Relaxed surfaces of Li5GaGe2O8 (P21)

Miller indices refer to the conventional cell with roughly a = 6.4 Å, b = 5.0 Å, c = 10.8 Å, beta = 90.2°. A slab's termination, or an adsorbate's site, needn't be the most stable one. Unless it was free, the lattice is the bulk crystal's, which may come from another functional.

A (102) slab (6 Ga, 12 Ge, 30 Li and 48 O atoms), relaxed in r2SCAN:
96
Lattice="4.9768 0 0 0 16.5541 0 0 0 25.7741" pbc="T T F"
O 0.532 15.893 7.08
Li 2.395 16.05 7.076
O 0.674 7.593 7.206
Li 2.523 7.812 7.23
Li 4.899 1.054 7.41
Li 0.034 9.359 7.501
O 3.051 1.165 7.605
O 3.154 9.561 7.551
Li 2.446 4.941 8.145
O 0.645 13.179 8.209
O 0.591 4.888 8.257
O 3.213 14.647 8.302
Ge 0.041 14.863 8.355
O 3.266 6.496 8.47
Ge 0.032 6.644 8.475
Ga 2.386 13.059 8.577
Ge 2.454 1.826 9.049
O 0.677 1.979 9.066
Ge 2.509 9.978 9.083
O 0.781 10.143 9.087
O 3.083 3.468 9.391
Ga 4.945 3.68 9.415
O 3.103 11.735 9.467
Li 0.043 11.739 9.628
O 0.536 15.428 9.915
O 0.59 7.088 10.08
Li 2.535 7.215 10.133
Li 2.459 15.457 10.188
O 2.938 0.822 10.445
Li 0.052 8.945 10.412
O 3.093 9.055 10.44
Li 4.942 0.551 10.492
O 0.451 4.104 11.174
Li 2.448 4.326 11.156
O 0.608 12.355 11.339
Li 2.532 12.442 11.401
Li 4.948 6.077 11.472
Li 0.036 14.233 11.457
O 3.062 14.328 11.531
O 3.035 5.994 11.757
Li 2.519 9.681 12.102
Ga 2.446 1.248 12.202
O 0.594 1.459 12.179
O 0.573 9.691 12.406
O 3.164 2.946 12.498
Ge 4.94 3.082 12.551
O 3.24 11.281 12.71
Ge 4.97 11.431 12.67
Ge 2.482 14.841 13.104
O 0.751 14.991 13.064
Ge 2.452 6.636 13.223
O 0.675 6.772 13.276
O 3.062 0.027 13.368
O 3.083 8.26 13.595
Ga 4.935 8.47 13.572
Li 0.03 0.038 13.672
O 0.546 3.724 14.017
O 0.574 11.945 14.243
Li 2.46 3.641 14.302
Li 2.524 12.04 14.317
Li 0.043 13.831 14.373
O 3.097 13.918 14.435
Li 4.937 5.393 14.618
O 2.939 5.614 14.6
O 0.605 0.663 15.334
O 0.449 8.897 15.329
Li 2.454 9.167 15.283
Li 2.541 0.774 15.362
Li 0.046 2.504 15.641
Li 4.947 10.816 15.587
O 3.078 2.631 15.694
O 3.025 10.845 15.859
Li 2.531 14.534 16.146
O 0.614 14.538 16.307
Ga 2.456 6.039 16.359
O 0.594 6.25 16.383
O 3.165 7.739 16.708
Ge 4.943 7.892 16.725
O 3.269 16.13 16.687
Ge 0.021 16.294 16.691
Ga 4.875 13.213 17.197
Ge 2.52 3.074 17.299
O 0.777 3.222 17.304
Ge 2.529 11.41 17.419
O 3.079 4.831 17.517
O 0.725 11.625 17.472
Li 4.935 4.778 17.629
O 3.133 13.094 17.565
O 0.666 0.157 18.223
O 0.563 8.554 18.169
Li 2.523 0.36 18.273
Li 2.411 8.664 18.364
Li 0.034 1.906 18.545
O 3.163 2.126 18.568
Li 4.884 10.223 18.698
O 3.021 10.379 18.694

A (10-1) slab (4 Ga, 8 Ge, 20 Li and 32 O atoms), relaxed in r2SCAN:
64
Lattice="4.9768 0 0 0 12.5018 0 0 0 23.4261" pbc="T T F"
O 3.072 7.821 7.143
O 3.211 4.534 7.15
Li 4.872 7.602 7.233
O 3.065 1.297 7.293
Li 4.89 1.559 7.327
Li 4.901 10.861 7.294
O 2.995 10.911 7.363
Ge 4.789 4.572 7.716
Li 2.5 6.186 7.906
Li 2.494 2.99 8.044
O 0.59 6.053 8.014
Ga 2.508 9.215 8.008
O 0.587 3.096 8.086
Ge 2.5 12.432 8.109
O 0.619 9.33 8.237
O 0.701 12.415 8.244
O 3.196 9.291 9.805
O 3.107 12.363 9.806
O 3.124 6.035 9.929
Ge 4.965 9.249 9.908
Li 0.068 3.001 10.039
O 3.117 3.116 9.988
Li 0.068 6.191 9.963
Ga 4.963 12.397 9.987
Ge 2.508 4.591 10.672
Li 2.513 7.627 10.699
O 0.504 10.761 10.714
O 0.768 4.619 10.803
O 0.59 7.896 10.762
Li 2.556 1.535 10.893
Li 2.498 10.792 10.893
O 0.579 1.291 10.976
Li 0.068 4.377 12.534
O 3.068 4.621 12.45
Li 0.01 7.621 12.533
O 3.257 1.293 12.623
O 2.993 7.652 12.713
O 3.078 10.517 12.665
Li 0.025 10.787 12.727
Ge 0.019 1.321 12.754
O 0.628 2.795 13.438
Li 2.557 2.911 13.387
Ga 2.475 6.017 13.439
Ge 2.476 9.165 13.518
Li 2.556 12.223 13.463
O 0.636 12.379 13.497
O 0.619 6.051 13.62
O 0.708 9.123 13.621
O 3.19 5.999 15.182
O 3.107 9.083 15.189
O 3.075 2.816 15.34
Ge 0.012 5.982 15.317
Li 0.006 2.922 15.382
Ga 0.02 9.199 15.418
O 3.078 12.361 15.413
Li 0.011 12.227 15.52
Ge 2.3 1.34 15.71
Li 2.402 4.353 16.099
O 0.577 4.615 16.133
O 0.506 7.503 16.063
Li 2.413 7.552 16.132
Li 2.384 10.811 16.193
O 0.723 1.378 16.276
O 0.583 10.592 16.283

A (101) slab (4 Ga, 8 Ge, 20 Li and 32 O atoms), relaxed in r2SCAN:
64
Lattice="4.9768 0 0 0 12.3976 0 0 0 26.4316" pbc="T T F"
O 2.882 9.434 7.329
Li 2.935 7.825 8.414
Ge 2.48 10.407 8.634
Li 2.477 1.417 8.668
O 0.647 4.313 8.701
Li 2.49 4.492 8.799
O 0.62 1.375 8.892
O 0.744 10.629 8.945
O 3.13 11.998 9.236
O 3.252 2.86 9.482
Ga 4.968 12.198 9.501
Ge 0.022 2.967 9.575
Li 4.945 5.795 9.575
O 3.091 6.273 9.552
Li 4.928 9.18 9.904
O 3.03 9.254 9.927
O 0.549 3.021 11.25
Ge 2.481 6.188 11.208
O 0.74 6.36 11.199
Li 2.509 3.077 11.29
Li 2.43 12.353 11.323
O 0.406 12.181 11.366
Ga 2.435 9.185 11.647
O 0.581 9.366 11.719
Li 0.035 4.703 12.098
O 3.059 4.803 12.076
Li 4.92 1.547 12.171
O 3.03 7.594 12.276
O 3.006 1.381 12.379
O 3.137 10.74 12.388
Li 0.029 7.547 12.52
Ge 4.914 10.859 12.458
Li 2.517 4.851 13.912
Ge 2.425 1.539 13.974
O 0.649 1.658 14.043
O 0.517 11.017 14.052
O 0.541 4.804 14.155
Li 2.523 7.695 14.334
Li 2.432 10.85 14.26
O 0.57 7.595 14.356
O 3.07 3.031 14.713
Ga 4.923 3.213 14.784
Li 4.918 0.045 15.108
O 2.894 0.217 15.065
Li 0.02 9.321 15.141
O 3.229 6.038 15.233
Ge 4.969 6.209 15.224
O 3.038 9.377 15.182
O 0.541 3.144 16.504
Li 2.44 3.217 16.527
Ga 2.48 0.2 16.93
O 0.602 6.125 16.88
Li 2.456 6.602 16.856
Ge 2.51 9.43 16.856
O 0.764 9.537 16.95
O 0.641 0.4 17.196
O 3.232 1.768 17.486
O 3.109 11.023 17.54
Li 0.002 7.905 17.632
O 3.135 8.085 17.731
Ge 4.968 1.991 17.798
Li 4.966 10.98 17.764
Li 0.447 4.573 18.018
O 0.393 2.964 19.103

A (010) slab (6 Ga, 12 Ge, 30 Li and 48 O atoms), relaxed in r2SCAN with the first 48 atoms held:
96
Lattice="6.3675 0 0 0.1018 10.6978 0 0 0 28.9091" pbc="T T F"
Ge 4.789 0.901 11.294
Li 1.536 0.982 11.293
Li 3.216 3.751 11.347
Ge 4.943 6.234 11.307
Li 0.116 8.839 11.299
Ga 3.306 8.851 11.291
Li 6.369 3.605 11.351
Li 1.593 6.152 11.353
O 4.788 9.884 11.78
O 6.232 1.6 11.872
O 3.32 1.688 11.925
O 4.788 4.615 11.906
O 6.328 7.107 11.907
O 3.432 7.154 11.878
O 1.82 9.734 12.007
O 1.612 4.352 12.061
Ga 3.164 1.847 13.78
Li 6.353 1.859 13.787
Ge 1.526 4.464 13.795
Li 4.877 4.546 13.841
Li 3.253 6.947 13.835
Li 0.1 7.093 13.839
Li 4.934 9.715 13.781
Ge 1.68 9.797 13.783
O 1.681 0.813 14.269
O 3.038 3.544 14.367
O 0.141 3.591 14.396
O 1.681 6.083 14.395
O 3.149 9.01 14.414
O 0.238 9.098 14.361
O 4.649 0.964 14.495
O 4.857 6.346 14.55
Ge 4.789 0.901 16.271
Li 1.536 0.982 16.27
Li 6.369 3.605 16.328
Li 3.216 3.751 16.323
Li 1.593 6.152 16.329
Ge 4.943 6.234 16.284
Li 0.116 8.839 16.275
Ga 3.306 8.851 16.268
O 6.232 1.6 16.849
O 4.788 9.884 16.757
O 3.32 1.688 16.902
O 4.788 4.615 16.883
O 6.328 7.107 16.884
O 3.432 7.154 16.855
O 1.612 4.352 17.038
O 1.82 9.734 16.984
O 1.887 2.848 7.471
O 3.056 10.664 7.564
Li 4.787 9.927 8.5
Ga 2.935 1.685 8.56
O 0.383 9.034 8.658
Ge 1.885 9.9 8.659
Ge 1.671 4.077 8.756
O 1.75 5.824 8.837
Li 0.22 7.014 8.778
Li 3.255 6.898 8.916
Li 6.356 1.816 9.002
Li 4.847 4.382 9.276
O 1.52 0.747 9.522
O 4.622 0.959 9.52
O 3.182 3.404 9.534
O 0.143 3.599 9.471
O 3.086 8.803 9.481
O 4.913 6.312 9.557
Li 3.21 6.902 18.717
Li 5.038 9.746 18.692
Ga 3.213 1.754 18.793
Li 6.37 1.791 18.776
Ge 1.564 4.418 18.771
Li 4.865 4.368 18.819
Ge 1.701 9.783 18.753
Li 0.134 7.13 18.873
O 1.674 0.788 19.21
O 3.182 8.955 19.23
O 4.727 0.855 19.332
O 3.061 3.499 19.332
O 0.175 3.577 19.409
O 0.329 9.032 19.432
O 1.715 6.018 19.454
O 4.799 6.839 19.834
Ga 3.915 8.32 20.781
Ge 4.749 0.726 21.175
Li 1.553 1.08 21.222
Li 6.121 3.281 21.242
Li 3.41 3.359 21.303
Li 1.715 6.365 21.392
Li 0.119 8.689 21.437
O 3.276 1.531 21.548
Ge 4.981 6.129 21.536
O 4.857 9.682 21.523
O 6.218 1.45 21.653
O 4.783 4.452 21.676
O 6.432 6.917 22.03
O 3.443 7.046 22.003
